Crystal record: Ra2AsI (R-3m)

The starting structure is a guess, made by putting other elements into another crystal's structure, with its cell estimated from like compounds, by learned potentials and a fit to DFT's volumes.

Method
We optimised the atoms and lattice with plane-wave r2SCAN in our DFT code, keeping the symmetry. We then ran the hybrid HSE06 (VASP) on the result. For comparison we relaxed it with PBEsol (our DFT code).

Computing times, on virtual CPUs of a shared AMD EPYC server
Method | k-points | One run
r2SCAN (our DFT code) | 7×7×7 | 57 s on 1 CPU
PBEsol (our DFT code) | 7×7×7 | 52 s on 1 CPU
r2SCAN+D3(BJ) (our DFT code) | 7×7×7 | 40 s on 1 CPU
HLE17 (VASP) | 7×7×7 | not given
HSE06 (VASP) | 4×4×4 | not given
DD-r2SCANH (VASP) | 4×4×4 | not given
One run is the wall time to compute the 4-atom cell from scratch, at fixed geometry with those k-points, plus any analysis of its bands, orbitals and charges, which differs between methods. One run of DD-r2SCANH (VASP) leaves out the run for its permittivity.

Spin-orbit coupling is left out of the properties listed below, though the crystal holds I and Ra. The formation energy's elemental references include the I2 molecule.

Structure
data_Ra2AsI
_symmetry_space_group_name_H-M 'R-3m'
_symmetry_Int_Tables_number 166
_cell_length_a 4.982
_cell_length_b 4.982
_cell_length_c 25.785
_cell_angle_alpha 90
_cell_angle_beta 90
_cell_angle_gamma 120
loop_
_atom_site_label
_atom_site_fract_x
_atom_site_fract_y
_atom_site_fract_z
As1 0 0 0
I1 0 0 0.5
Ra1 0 0 0.2655

Ra has 3 As at 3.37 and 3 I at 3.84 Å.

Properties
Property | r2SCAN | HSE06 | PBEsol
Band gap (eV) | 1.57 | 1.92 | 1.14
Formation energy (eV/atom) | −1.694 | n/a | −1.424
Volume per atom (Å³) | 46.19 | n/a | 43.92
Mean static permittivity | 11.9 | n/a | n/a
Bulk modulus (GPa) | n/a | n/a | 25
Harmonic-mean electron mass (m_e) | 0.465 | n/a | 0.442

In r2SCAN the gap is direct; the valence edge is mainly As p; the conduction edge is mainly Ra d. All-electron PBEsol in the program FLEUR disagrees on the harmonic-mean electron mass, giving 0.166 m_e. The hybrid DD-r2SCANH in the program VASP disagrees on the band gap, giving 2.46 eV.

Stability
At 0 K, r2SCAN finds no imaginary vibration at the zone centre.